Relaxed structures from a DFT study of the Al-terminated θ-CuAl2(110) / 3.3 O atoms per nm² / Al2-terminated θ-CuAl2(110) junction

They can include metastable forms and reference structures, such as a clean host or a free molecule. Learned potentials proposed many of the starting structures, and made any amorphous part.

The stack (Al66Cu36O2), relaxed in r2SCAN under constraints:
104
Lattice="8.3567 0 0 -4.0469 7.3115 0 0 0 37" pbc="T T F"
Al 3.536 1.273 6.5
Al -0.599 3.71 6.5
Al 3.624 6.147 6.5
Cu 1.425 0.054 7.27
Cu -0.642 1.273 7.27
Cu 5.647 2.491 7.27
Cu 3.58 3.71 7.27
Cu 1.512 4.929 7.27
Cu -0.555 6.147 7.27
Al 5.603 0.054 8.041
Al 1.469 2.491 8.041
Al -2.666 4.929 8.041
Al 0 0 9.392
Al 2.85 0.109 9.392
Al 4.222 2.437 9.392
Al -1.285 2.546 9.392
Al 0.088 4.874 9.392
Al 2.937 4.983 9.392
Al 5.603 0.054 10.744
Al 1.469 2.491 10.744
Al -2.666 4.929 10.744
Cu 1.422 0.052 11.506
Cu -0.643 1.271 11.508
Cu 5.65 2.483 11.499
Cu 3.578 3.711 11.501
Cu 1.513 4.946 11.497
Cu -0.554 6.146 11.501
Al 3.541 1.259 12.225
Al -0.598 3.714 12.246
Al 3.619 6.154 12.257
Al 2.068 3.648 13.548
Al 5.081 3.79 13.549
Al 6.293 1.2 13.633
Al 0.766 1.287 13.627
Al -1.945 6.129 13.628
Al 0.862 6.196 13.655
Al 3.562 1.203 14.894
Al -0.578 3.737 14.963
Al 3.593 6.191 14.958
Cu 3.565 3.674 15.458
Cu 1.4 0.019 15.805
Cu -0.61 1.339 15.758
Cu 5.637 2.473 15.759
Cu 1.554 4.936 15.828
Cu -0.566 6.139 15.84
Al 5.627 4.886 16.332
Al 1.562 2.495 16.389
Al 5.605 0.094 16.568
Al 2.812 0.102 17.942
Al -0.032 0.241 17.944
O 2.655 2.071 17.942
Al -1.193 2.603 17.943
Al 4.452 2.641 17.943
O 4.616 4.613 17.943
Al 0.111 4.852 17.944
Al 2.853 5.303 17.943
Al 5.608 0.097 19.318
Al 1.563 2.498 19.496
Al 5.63 4.89 19.553
Cu -0.564 6.144 20.046
Cu 1.402 0.023 20.081
Cu -0.609 1.342 20.128
Cu 5.639 2.477 20.127
Cu 1.556 4.94 20.059
Cu 3.567 3.678 20.425
Al -0.576 3.74 20.923
Al 3.596 6.194 20.932
Al 3.564 1.208 20.992
Al 0.867 6.203 22.231
Al 6.296 1.209 22.257
Al 0.767 1.294 22.259
Al 2.071 3.651 22.335
Al 5.083 3.803 22.333
Al -1.941 6.14 22.259
Al -0.595 3.727 23.641
Al 3.622 6.168 23.636
Al 3.547 1.272 23.663
Cu 1.429 0.068 24.382
Cu -0.638 1.286 24.382
Cu 5.652 2.505 24.382
Cu 3.584 3.724 24.382
Cu 1.517 4.942 24.382
Cu -0.55 6.161 24.382
Al 5.608 0.068 25.152
Al 1.473 2.505 25.152
Al -2.661 4.942 25.152
Al 0.005 0.014 26.503
Al 2.854 0.122 26.503
Al 4.227 2.451 26.503
Al -1.28 2.559 26.503
Al 0.092 4.888 26.503
Al 2.942 4.997 26.503
Al 5.608 0.068 27.855
Al 1.473 2.505 27.855
Al -2.661 4.942 27.855
Cu 1.429 0.068 28.625
Cu -0.638 1.286 28.625
Cu 5.652 2.505 28.625
Cu 3.584 3.724 28.625
Cu 1.517 4.942 28.625
Cu -0.55 6.161 28.625
Al 3.54 1.286 29.396
Al -0.594 3.724 29.396
Al 3.628 6.161 29.396

The stack (Al66Cu36O2), relaxed in r2SCAN under constraints:
104
Lattice="8.3567 0 0 -4.0469 7.3115 0 0 0 37" pbc="T T F"
Al 3.536 1.273 6.5
Al -0.599 3.71 6.5
Al 3.624 6.147 6.5
Cu 1.425 0.054 7.27
Cu -0.642 1.273 7.27
Cu 5.647 2.491 7.27
Cu 3.58 3.71 7.27
Cu 1.512 4.929 7.27
Cu -0.555 6.147 7.27
Al 5.603 0.054 8.041
Al 1.469 2.491 8.041
Al -2.666 4.929 8.041
Al 0 0 9.392
Al 2.85 0.109 9.392
Al 4.222 2.437 9.392
Al -1.285 2.546 9.392
Al 0.088 4.874 9.392
Al 2.937 4.983 9.392
Al 5.603 0.054 10.744
Al 1.469 2.491 10.744
Al -2.666 4.929 10.744
Cu 1.43 0.052 11.508
Cu -0.633 1.277 11.49
Cu 5.645 2.489 11.505
Cu 3.577 3.712 11.494
Cu 1.508 4.924 11.495
Cu -0.556 6.148 11.512
Al 3.542 1.271 12.245
Al -0.594 3.708 12.211
Al 3.617 6.15 12.204
Al 6.288 1.176 13.565
Al 0.79 1.338 13.605
Al 2.187 3.645 13.61
Al 5.015 3.804 13.572
Al -1.953 6.109 13.642
Al 0.866 6.175 13.628
Al 3.608 6.169 14.834
Al 3.553 1.195 14.931
Al -0.494 3.753 14.857
Cu 1.466 0.124 15.747
Cu -0.664 1.227 15.713
Cu 1.604 4.952 15.74
Cu 3.614 3.627 15.76
Al 5.726 2.529 15.883
Cu -0.56 6.066 15.861
Al 1.455 2.503 16.366
Al -2.77 5.094 16.366
Al 1.534 7.241 16.563
O 0.742 3.062 17.947
Al 0.192 0.142 17.959
Al 2.935 0.105 17.956
Cu 6.616 1.653 17.991
Al 0.165 4.82 17.951
Al 2.946 4.783 17.962
O 4.644 5.57 17.973
Al 4.195 2.35 18.101
Al 5.542 0.011 19.457
Al 1.404 2.488 19.545
Al 5.568 4.953 19.567
Cu -0.611 6.043 20.045
Cu 1.441 0.082 20.173
Cu 7.68 1.197 20.2
Cu 5.65 2.505 20.158
Cu 3.523 3.653 20.186
Cu 1.535 4.964 20.172
Al 3.536 1.229 20.957
Al -0.629 3.68 20.982
Al 3.585 6.142 21.075
Al 6.224 1.198 22.292
Al 0.735 1.317 22.302
Al 2.096 3.652 22.299
Al 4.961 3.756 22.289
Al -2.012 6.083 22.276
Al 0.797 6.181 22.279
Al 3.469 1.266 23.656
Al -0.665 3.711 23.667
Al 3.55 6.145 23.708
Cu 1.353 0.052 24.392
Cu 7.643 1.27 24.392
Cu 5.575 2.489 24.392
Cu 3.508 3.707 24.392
Cu 1.441 4.926 24.392
Cu -0.626 6.145 24.392
Al 5.531 0.052 25.162
Al 1.397 2.489 25.162
Al 5.619 4.926 25.162
Al 2.778 0.106 26.514
Al 4.151 2.434 26.514
Al -1.357 2.543 26.514
Al 0.016 4.872 26.514
Al 2.866 4.98 26.514
Al 4.238 7.309 26.514
Al 5.531 0.052 27.865
Al 1.397 2.489 27.865
Al 5.619 4.926 27.865
Cu 1.353 0.052 28.635
Cu 7.643 1.27 28.635
Cu 5.575 2.489 28.635
Cu 3.508 3.707 28.635
Cu 1.441 4.926 28.635
Cu -0.626 6.145 28.635
Al 3.464 1.27 29.406
Al -0.67 3.707 29.406
Al 3.552 6.145 29.406

The stack (Al66Cu36O2), relaxed in r2SCAN under constraints:
104
Lattice="8.3567 0 0 -4.0469 7.3115 0 0 0 37" pbc="T T F"
Al 3.536 1.273 6.5
Al -0.599 3.71 6.5
Al 3.624 6.147 6.5
Cu 1.425 0.054 7.27
Cu -0.642 1.273 7.27
Cu 5.647 2.491 7.27
Cu 3.58 3.71 7.27
Cu 1.512 4.929 7.27
Cu -0.555 6.147 7.27
Al 5.603 0.054 8.041
Al 1.469 2.491 8.041
Al -2.666 4.929 8.041
Al 0 0 9.392
Al 2.85 0.109 9.392
Al 4.222 2.437 9.392
Al -1.285 2.546 9.392
Al 0.088 4.874 9.392
Al 2.937 4.983 9.392
Al 5.603 0.054 10.744
Al 1.469 2.491 10.744
Al -2.666 4.929 10.744
Cu 1.425 0.048 11.505
Cu -0.631 1.279 11.49
Cu 5.645 2.49 11.503
Cu 3.575 3.715 11.494
Cu 1.505 4.927 11.5
Cu -0.557 6.148 11.511
Al 3.538 1.269 12.222
Al -0.596 3.707 12.219
Al 3.615 6.155 12.216
Al 6.296 1.175 13.563
Al 0.774 1.328 13.617
Al 2.166 3.632 13.597
Al 5.029 3.812 13.562
Al -1.949 6.122 13.647
Al 0.874 6.18 13.633
Al 3.526 1.184 14.901
Al -0.524 3.756 14.861
Al 3.619 6.173 14.857
Cu 3.603 3.627 15.693
Cu 1.469 0.127 15.778
Cu 7.673 1.223 15.774
Cu 1.611 4.955 15.753
Al 5.657 2.487 15.863
Cu -0.538 6.089 15.851
Al -2.715 5.044 16.34
Al 1.437 2.523 16.353
Al 1.563 7.28 16.619
Al 3.008 0.214 17.943
Al 3.08 4.59 17.941
Al 0.177 0.042 17.96
Cu 4.371 2.297 18.048
O 0.517 3.07 17.956
Al 0.326 4.989 17.952
O 4.711 5.495 17.953
Al -1.264 2.359 18.066
Al 5.64 0.079 19.345
Al 1.503 2.507 19.517
Al -2.661 4.917 19.515
Cu -0.507 6.073 20.047
Cu 1.535 0.085 20.119
Cu 1.641 4.974 20.125
Cu -0.587 1.176 20.163
Cu 5.758 2.509 20.156
Cu 3.623 3.635 20.197
Al 3.644 1.227 20.915
Al -0.518 3.699 21.005
Al 3.684 6.13 21.028
Al -1.914 6.1 22.245
Al 6.323 1.196 22.274
Al 0.828 1.313 22.276
Al 2.186 3.649 22.277
Al 5.067 3.77 22.274
Al 0.9 6.19 22.251
Al 3.562 1.271 23.627
Al -0.575 3.717 23.661
Al 3.64 6.157 23.673
Cu 1.445 0.06 24.369
Cu -0.623 1.279 24.369
Cu 5.667 2.497 24.369
Cu 3.6 3.716 24.369
Cu 1.532 4.935 24.369
Cu -0.535 6.153 24.369
Al 5.623 0.06 25.139
Al 1.489 2.497 25.139
Al -2.646 4.935 25.139
Al 0.02 0.006 26.49
Al 2.87 0.115 26.49
Al 4.242 2.443 26.49
Al -1.265 2.552 26.49
Al 0.108 4.88 26.49
Al 2.957 4.989 26.49
Al 5.623 0.06 27.842
Al 1.489 2.497 27.842
Al -2.646 4.935 27.842
Cu 1.445 0.06 28.612
Cu -0.623 1.279 28.612
Cu 5.667 2.497 28.612
Cu 3.6 3.716 28.612
Cu 1.532 4.935 28.612
Cu -0.535 6.153 28.612
Al 3.556 1.279 29.382
Al -0.579 3.716 29.382
Al 3.643 6.153 29.382

The stack (Al66Cu36O2), relaxed in r2SCAN under constraints:
104
Lattice="8.3567 0 0 -4.0469 7.3115 0 0 0 37" pbc="T T F"
Al 3.536 1.273 6.5
Al -0.599 3.71 6.5
Al 3.624 6.147 6.5
Cu 1.425 0.054 7.27
Cu -0.642 1.273 7.27
Cu 5.647 2.491 7.27
Cu 3.58 3.71 7.27
Cu 1.512 4.929 7.27
Cu -0.555 6.147 7.27
Al 5.603 0.054 8.041
Al 1.469 2.491 8.041
Al -2.666 4.929 8.041
Al 0 0 9.392
Al 2.85 0.109 9.392
Al 4.222 2.437 9.392
Al -1.285 2.546 9.392
Al 0.088 4.874 9.392
Al 2.937 4.983 9.392
Al 5.603 0.054 10.744
Al 1.469 2.491 10.744
Al -2.666 4.929 10.744
Cu 1.431 0.044 11.496
Cu -0.632 1.27 11.496
Cu 5.641 2.498 11.488
Cu 3.584 3.715 11.502
Cu 1.52 4.92 11.502
Cu -0.552 6.151 11.499
Al 3.528 1.281 12.242
Al -0.604 3.712 12.204
Al 3.644 6.139 12.243
Al 6.281 1.246 13.519
Al 0.859 1.334 13.572
Al 2.22 3.631 13.634
Al 5.042 3.758 13.631
Al -1.992 6.095 13.644
Al 0.826 6.103 13.579
Al 3.565 1.258 14.942
Al -0.559 3.747 14.86
Al 3.727 5.977 14.937
Cu 5.621 0.014 15.555
Cu 1.584 4.923 15.737
Al 7.694 1.151 15.802
Cu 5.778 2.528 15.788
Cu 3.639 3.632 15.842
Cu -0.551 6.066 15.777
Cu 1.474 0.099 15.851
Al 1.486 2.572 16.411
Al -2.617 4.92 16.595
Al 0.327 4.986 17.92
Al 3.052 5.028 17.927
Al 4.402 2.576 17.965
O 0.481 3.11 17.988
Al -1.194 7.223 17.954
O 4.443 0.771 18.093
Al -1.255 2.419 18.065
Al -3.976 7.229 18.091
Al -2.649 4.948 19.346
Al 5.539 0.135 19.438
Al 1.407 2.567 19.598
Cu 1.494 0.119 20.114
Cu 3.577 3.696 20.081
Cu 1.576 5.042 20.141
Cu -0.67 1.23 20.199
Cu 5.703 2.573 20.202
Cu -0.556 6.093 20.173
Al 3.691 6.142 20.947
Al 3.54 1.314 21.04
Al -0.601 3.751 21.057
Al 6.268 1.261 22.31
Al 0.783 1.373 22.288
Al 2.158 3.716 22.269
Al 4.984 3.822 22.288
Al -1.996 6.141 22.288
Al 0.855 6.248 22.291
Al 3.508 1.332 23.698
Al -0.632 3.773 23.699
Al 3.6 6.204 23.655
Cu 1.395 0.115 24.395
Cu -0.672 1.333 24.395
Cu 5.618 2.552 24.395
Cu 3.55 3.77 24.395
Cu 1.483 4.989 24.395
Cu -0.584 6.207 24.395
Al 5.574 0.115 25.165
Al 1.439 2.552 25.165
Al -2.695 4.989 25.165
Al -0.029 0.06 26.516
Al 2.82 0.169 26.516
Al 4.193 2.497 26.516
Al -1.314 2.606 26.516
Al 0.058 4.935 26.516
Al 2.908 5.043 26.516
Al 5.574 0.115 27.868
Al 1.439 2.552 27.868
Al -2.695 4.989 27.868
Cu 1.395 0.115 28.638
Cu -0.672 1.333 28.638
Cu 5.618 2.552 28.638
Cu 3.55 3.77 28.638
Cu 1.483 4.989 28.638
Cu -0.584 6.207 28.638
Al 3.506 1.333 29.408
Al -0.628 3.77 29.408
Al 3.594 6.207 29.408

The stack (Al68Cu37O2), relaxed in r2SCAN under constraints:
107
Lattice="8.3567 0 0 -4.0469 7.3115 0 0 0 37" pbc="T T F"
Al 3.536 1.273 6.5
Al -0.599 3.71 6.5
Al 3.624 6.147 6.5
Cu 1.425 0.054 7.27
Cu -0.642 1.273 7.27
Cu 5.647 2.491 7.27
Cu 3.58 3.71 7.27
Cu 1.512 4.929 7.27
Cu -0.555 6.147 7.27
Al 5.603 0.054 8.041
Al 1.469 2.491 8.041
Al -2.666 4.929 8.041
Al 0 0 9.392
Al 2.85 0.109 9.392
Al 4.222 2.437 9.392
Al -1.285 2.546 9.392
Al 0.088 4.874 9.392
Al 2.937 4.983 9.392
Al 5.603 0.054 10.744
Al 1.469 2.491 10.744
Al -2.666 4.929 10.744
Cu 1.429 0.052 11.497
Cu -0.643 1.272 11.538
Cu 5.642 2.494 11.502
Cu 3.584 3.707 11.502
Cu 1.512 4.929 11.538
Cu -0.56 6.15 11.497
Al 3.536 1.272 12.126
Al -0.612 3.718 12.134
Al 3.637 6.139 12.134
Al 0.739 1.24 13.627
Al 6.307 1.277 13.619
Al 2.196 3.7 13.619
Al 0.813 6.122 13.627
Al 4.983 3.73 13.661
Al -1.971 6.109 13.655
Al 3.508 1.23 14.69
Al -0.681 3.753 14.735
Al 3.697 6.099 14.735
Al 5.661 0.002 15.858
Al 1.392 2.519 15.857
Cu 5.649 2.461 15.939
Cu 3.548 3.699 15.938
Cu 1.418 0.063 15.974
Cu -0.547 6.147 15.972
Al -2.676 4.916 16.124
Cu -0.65 1.255 16.401
Cu 1.497 4.915 16.402
Al 3.592 1.374 17.206
Al -0.63 3.705 17.396
Al 3.63 6.12 17.397
Cu 5.026 3.805 18.336
O 4.649 0.598 18.516
Al 0.701 1.075 18.529
Al 6.296 1.543 18.528
O 2.401 1.924 18.516
Al 2.431 3.823 18.528
Al 0.682 6.012 18.529
Al -2.086 5.92 18.653
Al -0.621 3.701 20.036
Al 3.617 6.129 20.036
Al 3.533 1.277 20.057
Cu 1.408 0.033 20.747
Cu -0.664 1.267 20.672
Cu 1.508 4.911 20.672
Cu -0.574 6.128 20.747
Cu 5.635 2.517 20.751
Cu 3.599 3.718 20.752
Al 5.605 0.042 21.565
Al 1.448 2.492 21.565
Al -2.676 4.922 21.553
Al 8.336 0.003 22.856
Al 2.834 0.098 22.86
Al 4.21 2.432 22.856
Al -1.288 2.539 22.853
Al 0.087 4.866 22.856
Al 2.919 4.986 22.853
Al 5.592 0.048 24.244
Al 1.449 2.49 24.244
Al -2.679 4.928 24.237
Cu 1.41 0.051 24.962
Cu -0.657 1.27 24.962
Cu 5.632 2.488 24.962
Cu 3.565 3.707 24.962
Cu 1.498 4.925 24.962
Cu -0.569 6.144 24.962
Al 3.521 1.27 25.733
Al -0.613 3.707 25.733
Al 3.609 6.144 25.733
Al 6.275 1.215 27.084
Al 0.768 1.324 27.084
Al 2.14 3.652 27.084
Al 4.99 3.761 27.084
Al -1.994 6.09 27.084
Al 0.855 6.198 27.084
Al 3.521 1.27 28.435
Al -0.613 3.707 28.435
Al 3.609 6.144 28.435
Cu 1.41 0.051 29.206
Cu -0.657 1.27 29.206
Cu 5.632 2.488 29.206
Cu 3.565 3.707 29.206
Cu 1.498 4.925 29.206
Cu -0.569 6.144 29.206
Al 5.589 0.051 29.976
Al 1.454 2.488 29.976
Al -2.68 4.925 29.976

One of the parted halves (Al36Cu18O2), relaxed in r2SCAN with the first 27 atoms held:
56
Lattice="8.3567 0 0 -4.0469 7.3115 0 0 0 37" pbc="T T F"
Cu 1.424 0.066 24.308
Cu -0.643 1.284 24.308
Cu 5.646 2.503 24.308
Cu 3.579 3.721 24.308
Cu 1.511 4.94 24.308
Cu -0.556 6.158 24.308
Al 5.602 0.066 25.078
Al 1.468 2.503 25.078
Al -2.667 4.94 25.078
Al -0.001 0.011 26.43
Al 2.849 0.12 26.43
Al 4.221 2.448 26.43
Al -1.286 2.557 26.43
Al 0.087 4.886 26.43
Al 2.936 4.994 26.43
Al 5.602 0.066 27.781
Al 1.468 2.503 27.781
Al -2.667 4.94 27.781
Cu 1.424 0.066 28.551
Cu -0.643 1.284 28.551
Cu 5.646 2.503 28.551
Cu 3.579 3.721 28.551
Cu 1.511 4.94 28.551
Cu -0.556 6.158 28.551
Al 3.535 1.284 29.322
Al -0.6 3.721 29.322
Al 3.623 6.158 29.322
O 5.491 1.626 17.583
O 2.618 1.69 17.675
Al 0.007 4.933 17.821
Al 2.806 5.012 17.828
Al -1.492 7.191 17.824
Al 4.076 2.705 17.853
Al -1.326 2.58 18.069
Al 4.263 7.149 18.085
Al 5.62 0.224 18.934
Al 1.527 2.369 19.065
Al -2.637 4.924 19.356
Cu 1.488 4.871 19.986
Cu -0.465 6.243 19.984
Cu -0.631 1.295 20.059
Cu 3.551 3.692 20.087
Cu 1.425 0.028 20.168
Cu 5.668 2.571 20.246
Al -0.533 3.73 20.838
Al 3.555 6.15 20.781
Al 3.578 1.269 20.859
Al 6.284 1.205 22.221
Al 0.787 1.339 22.211
Al 2.139 3.668 22.203
Al 4.986 3.835 22.246
Al -1.934 6.117 22.204
Al 0.875 6.181 22.168
Al -0.595 3.723 23.549
Al 3.62 6.162 23.529
Al 3.532 1.281 23.562

One of the parted halves (Al30Cu18), relaxed in r2SCAN with the first 21 atoms held:
48
Lattice="8.3567 0 0 -4.0469 7.3115 0 0 0 37" pbc="T T F"
Al 3.536 1.273 6.5
Al -0.599 3.71 6.5
Al 3.624 6.147 6.5
Cu 1.425 0.054 7.27
Cu -0.642 1.273 7.27
Cu 5.647 2.491 7.27
Cu 3.58 3.71 7.27
Cu 1.512 4.929 7.27
Cu -0.555 6.147 7.27
Al 5.603 0.054 8.041
Al 1.469 2.491 8.041
Al -2.666 4.929 8.041
Al 0 0 9.392
Al 2.85 0.109 9.392
Al 4.222 2.437 9.392
Al -1.285 2.546 9.392
Al 0.088 4.874 9.392
Al 2.937 4.983 9.392
Al 5.603 0.054 10.744
Al 1.469 2.491 10.744
Al -2.666 4.929 10.744
Cu 1.425 0.054 11.485
Cu -0.643 1.273 11.485
Cu 5.647 2.492 11.485
Cu 3.58 3.71 11.485
Cu 1.512 4.929 11.485
Cu -0.555 6.147 11.485
Al 3.536 1.273 12.259
Al -0.599 3.71 12.259
Al 3.624 6.147 12.259
Al 6.3 1.238 13.578
Al 0.771 1.309 13.578
Al 2.165 3.675 13.578
Al 4.993 3.746 13.577
Al -1.969 6.112 13.578
Al 0.859 6.184 13.578
Al 3.535 1.274 14.997
Al -0.599 3.711 14.997
Al 3.623 6.149 14.996
Cu 1.424 0.056 15.689
Cu -0.643 1.274 15.689
Cu 5.647 2.493 15.689
Cu 3.579 3.712 15.689
Cu 1.512 4.93 15.689
Cu -0.555 6.149 15.689
Al 5.603 0.056 16.175
Al 1.468 2.493 16.175
Al -2.666 4.93 16.174

One of the parted halves (Al36Cu18O2), relaxed in r2SCAN with the first 27 atoms held:
56
Lattice="8.3567 0 0 -4.0469 7.3115 0 0 0 37" pbc="T T F"
Cu 1.424 0.066 24.308
Cu -0.643 1.284 24.308
Cu 5.646 2.503 24.308
Cu 3.579 3.721 24.308
Cu 1.511 4.94 24.308
Cu -0.556 6.158 24.308
Al 5.602 0.066 25.078
Al 1.468 2.503 25.078
Al -2.667 4.94 25.078
Al -0.001 0.011 26.43
Al 2.849 0.12 26.43
Al 4.221 2.448 26.43
Al -1.286 2.557 26.43
Al 0.087 4.886 26.43
Al 2.936 4.994 26.43
Al 5.602 0.066 27.781
Al 1.468 2.503 27.781
Al -2.667 4.94 27.781
Cu 1.424 0.066 28.551
Cu -0.643 1.284 28.551
Cu 5.646 2.503 28.551
Cu 3.579 3.721 28.551
Cu 1.511 4.94 28.551
Cu -0.556 6.158 28.551
Al 3.535 1.284 29.322
Al -0.6 3.721 29.322
Al 3.623 6.158 29.322
O 2.823 1.702 17.598
O 0.103 3.308 17.594
Al 6.969 2.281 17.836
Al 4.314 2.73 17.835
Al 0.28 5.109 17.836
Al -1.4 7.212 17.836
Al 2.975 5.064 18.025
Al 4.263 7.255 18.023
Al 1.462 2.506 18.656
Al 5.676 0.021 19.443
Al -2.745 4.985 19.448
Cu 5.643 2.503 20.032
Cu -0.558 6.16 20.032
Cu 1.443 0.135 20.109
Cu -0.595 1.339 20.108
Cu 3.528 3.669 20.11
Cu 1.487 4.87 20.109
Al 3.534 1.284 20.867
Al -0.604 3.723 20.868
Al 3.62 6.159 20.871
Al 6.288 1.24 22.198
Al 0.782 1.341 22.23
Al 2.152 3.665 22.23
Al 5.002 3.767 22.199
Al -1.973 6.11 22.199
Al 0.86 6.208 22.198
Al 3.622 6.159 23.542
Al 3.536 1.284 23.572
Al -0.6 3.722 23.572

One of the parted halves (Al36Cu18O2), relaxed in r2SCAN with the first 21 atoms held:
56
Lattice="8.3567 0 0 -4.0469 7.3115 0 0 0 37" pbc="T T F"
Al 3.536 1.273 6.5
Al -0.599 3.71 6.5
Al 3.624 6.147 6.5
Cu 1.425 0.054 7.27
Cu -0.642 1.273 7.27
Cu 5.647 2.491 7.27
Cu 3.58 3.71 7.27
Cu 1.512 4.929 7.27
Cu -0.555 6.147 7.27
Al 5.603 0.054 8.041
Al 1.469 2.491 8.041
Al -2.666 4.929 8.041
Al 0 0 9.392
Al 2.85 0.109 9.392
Al 4.222 2.437 9.392
Al -1.285 2.546 9.392
Al 0.088 4.874 9.392
Al 2.937 4.983 9.392
Al 5.603 0.054 10.744
Al 1.469 2.491 10.744
Al -2.666 4.929 10.744
Cu 1.423 0.053 11.501
Cu -0.634 1.282 11.512
Cu 5.652 2.487 11.49
Cu 3.583 3.715 11.489
Cu 1.51 4.923 11.503
Cu -0.555 6.145 11.491
Al 3.537 1.27 12.246
Al -0.595 3.712 12.289
Al 3.622 6.153 12.264
Al 6.299 1.205 13.607
Al 0.757 1.317 13.646
Al 2.142 3.641 13.587
Al 5.066 3.773 13.557
Al -1.989 6.137 13.604
Al 0.868 6.205 13.597
Al 3.506 1.301 14.948
Al -0.568 3.643 15.032
Al 3.604 6.208 14.972
Cu 3.635 3.761 15.561
Cu -0.585 6.127 15.639
Cu 5.637 2.451 15.722
Cu 1.46 0.173 15.825
Cu 7.668 1.216 15.826
Cu 1.521 4.944 15.752
Al -2.689 4.945 16.454
Al 5.459 0.041 16.74
Al 1.601 2.581 16.87
Al -0.037 4.746 17.722
Al 2.987 4.953 17.739
Al -1.204 2.438 17.981
Al 4.518 2.43 17.958
Al -1.263 7.039 17.985
Al -3.963 7.262 17.988
O 4.338 0.663 18.132
O 2.889 3.144 18.224

One of the parted halves (Al30Cu18), relaxed in r2SCAN with the first 27 atoms held:
48
Lattice="8.3567 0 0 -4.0469 7.3115 0 0 0 37" pbc="T T F"
Cu 1.424 0.066 24.308
Cu -0.643 1.284 24.308
Cu 5.646 2.503 24.308
Cu 3.579 3.721 24.308
Cu 1.511 4.94 24.308
Cu -0.556 6.158 24.308
Al 5.602 0.066 25.078
Al 1.468 2.503 25.078
Al -2.667 4.94 25.078
Al -0.001 0.011 26.43
Al 2.849 0.12 26.43
Al 4.221 2.448 26.43
Al -1.286 2.557 26.43
Al 0.087 4.886 26.43
Al 2.936 4.994 26.43
Al 5.602 0.066 27.781
Al 1.468 2.503 27.781
Al -2.667 4.94 27.781
Cu 1.424 0.066 28.551
Cu -0.643 1.284 28.551
Cu 5.646 2.503 28.551
Cu 3.579 3.721 28.551
Cu 1.511 4.94 28.551
Cu -0.556 6.158 28.551
Al 3.535 1.284 29.322
Al -0.6 3.721 29.322
Al 3.623 6.158 29.322
Al 5.603 0.067 19.626
Al 1.469 2.505 19.626
Al -2.665 4.942 19.626
Cu 1.424 0.067 20.113
Cu -0.643 1.285 20.112
Cu 5.647 2.505 20.11
Cu 3.579 3.724 20.109
Cu 1.514 4.942 20.113
Cu -0.555 6.161 20.113
Al 3.536 1.287 20.805
Al -0.599 3.723 20.806
Al 3.623 6.16 20.807
Al 6.298 1.249 22.221
Al 0.771 1.321 22.222
Al 2.166 3.687 22.22
Al 4.992 3.759 22.22
Al -1.971 6.122 22.222
Al 0.858 6.196 22.222
Al 3.535 1.284 23.549
Al -0.599 3.721 23.549
Al 3.623 6.159 23.548

One of the parted halves (Al31Cu18), relaxed in r2SCAN with the first 21 atoms held:
49
Lattice="8.3567 0 0 -4.0469 7.3115 0 0 0 37" pbc="T T F"
Al 3.536 1.273 6.5
Al -0.599 3.71 6.5
Al 3.624 6.147 6.5
Cu 1.425 0.054 7.27
Cu -0.642 1.273 7.27
Cu 5.647 2.491 7.27
Cu 3.58 3.71 7.27
Cu 1.512 4.929 7.27
Cu -0.555 6.147 7.27
Al 5.603 0.054 8.041
Al 1.469 2.491 8.041
Al -2.666 4.929 8.041
Al 0 0 9.392
Al 2.85 0.109 9.392
Al 4.222 2.437 9.392
Al -1.285 2.546 9.392
Al 0.088 4.874 9.392
Al 2.937 4.983 9.392
Al 5.603 0.054 10.744
Al 1.469 2.491 10.744
Al -2.666 4.929 10.744
Cu 1.424 0.054 11.491
Cu -0.653 1.247 11.498
Cu 5.629 2.471 11.498
Cu 3.579 3.71 11.491
Cu 1.53 4.95 11.498
Cu -0.545 6.173 11.498
Al -0.599 3.71 12.093
Al 3.517 1.284 12.302
Al 3.642 6.136 12.303
Al 6.298 1.234 13.62
Al 0.768 1.312 13.593
Al 2.16 3.673 13.592
Al 4.995 3.745 13.593
Al -1.969 6.107 13.593
Al 0.858 6.183 13.621
Al -0.602 3.709 14.649
Al 3.546 1.262 15.043
Al 3.607 6.153 15.043
Cu 1.421 0.052 15.679
Cu 3.576 3.707 15.678
Cu -0.623 1.337 15.777
Cu 5.691 2.541 15.777
Cu 1.462 4.874 15.778
Cu -0.581 6.078 15.778
Al 5.6 0.052 16.14
Al 1.513 2.461 16.28
Al -2.716 4.954 16.279
Al -0.602 3.706 17.239

One of the parted halves (Al35Cu18O2), relaxed in r2SCAN with the first 27 atoms held:
55
Lattice="8.3567 0 0 -4.0469 7.3115 0 0 0 37" pbc="T T F"
Cu 1.424 0.066 24.308
Cu -0.643 1.284 24.308
Cu 5.646 2.503 24.308
Cu 3.579 3.721 24.308
Cu 1.511 4.94 24.308
Cu -0.556 6.158 24.308
Al 5.602 0.066 25.078
Al 1.468 2.503 25.078
Al -2.667 4.94 25.078
Al -0.001 0.011 26.43
Al 2.849 0.12 26.43
Al 4.221 2.448 26.43
Al -1.286 2.557 26.43
Al 0.087 4.886 26.43
Al 2.936 4.994 26.43
Al 5.602 0.066 27.781
Al 1.468 2.503 27.781
Al -2.667 4.94 27.781
Cu 1.424 0.066 28.551
Cu -0.643 1.284 28.551
Cu 5.646 2.503 28.551
Cu 3.579 3.721 28.551
Cu 1.511 4.94 28.551
Cu -0.556 6.158 28.551
Al 3.535 1.284 29.322
Al -0.6 3.721 29.322
Al 3.623 6.158 29.322
O 4.527 0.729 17.641
Al 0.101 0.403 17.664
O 2.655 2.359 17.707
Al 2.73 0.513 17.818
Al 4.441 2.57 18.012
Al -1.167 2.85 18.111
Al 3.302 5.48 18.338
Al 5.52 0.116 19.058
Al 1.545 2.672 19.143
Al -2.598 4.919 19.342
Cu 1.454 0.13 19.965
Cu -0.638 1.258 20.026
Cu 1.557 5.051 20.017
Cu -0.558 6.199 20.068
Cu 5.659 2.461 20.18
Cu 3.63 3.796 20.186
Al -0.527 3.751 20.786
Al 3.514 1.314 20.897
Al 3.68 6.221 21.012
Al 6.308 1.209 22.227
Al 0.768 1.348 22.18
Al 2.15 3.686 22.19
Al 5.046 3.795 22.248
Al -1.972 6.162 22.176
Al 0.864 6.206 22.189
Al -0.593 3.716 23.526
Al 3.528 1.284 23.57
Al 3.623 6.163 23.65
